Relaxed crystal structures

EuMgPd (Pnma), relaxed in r2SCAN:
{"group": "Pnma", "cell": {"a": 7.459, "b": 4.362, "c": 8.635}, "sites": [["Eu", "4c", 0.0336, 0.25, 0.1762], ["Mg", "4c", 0.1352, 0.25, 0.5598], ["Pd", "4c", 0.2704, 0.25, 0.8757]]}
